Relaxed crystal structures

Ni2FeGa (Fm-3m), relaxed in r2SCAN:
{"group": "Fm-3m", "cell": {"a": 5.708}, "sites": [["Fe", "4a", 0, 0, 0], ["Ga", "4b", 0.5, 0.5, 0.5], ["Ni", "8c", 0.25, 0.25, 0.25]]}

Ni2FeSn (Fm-3m), relaxed in r2SCAN:
{"group": "Fm-3m", "cell": {"a": 5.959}, "sites": [["Fe", "4a", 0, 0, 0], ["Sn", "4b", 0.5, 0.5, 0.5], ["Ni", "8c", 0.25, 0.25, 0.25]]}

FeNi2Zn (Fm-3m), relaxed in r2SCAN:
{"group": "Fm-3m", "cell": {"a": 5.69}, "sites": [["Fe", "4a", 0, 0, 0], ["Zn", "4b", 0.5, 0.5, 0.5], ["Ni", "8c", 0.25, 0.25, 0.25]]}

Co2FeIn (Fm-3m), relaxed in r2SCAN:
{"group": "Fm-3m", "cell": {"a": 5.941}, "sites": [["Fe", "4a", 0, 0, 0], ["In", "4b", 0.5, 0.5, 0.5], ["Co", "8c", 0.25, 0.25, 0.25]]}

FeCo2Zn (Fm-3m), relaxed in r2SCAN:
{"group": "Fm-3m", "cell": {"a": 5.67}, "sites": [["Fe", "4a", 0, 0, 0], ["Zn", "4b", 0.5, 0.5, 0.5], ["Co", "8c", 0.25, 0.25, 0.25]]}
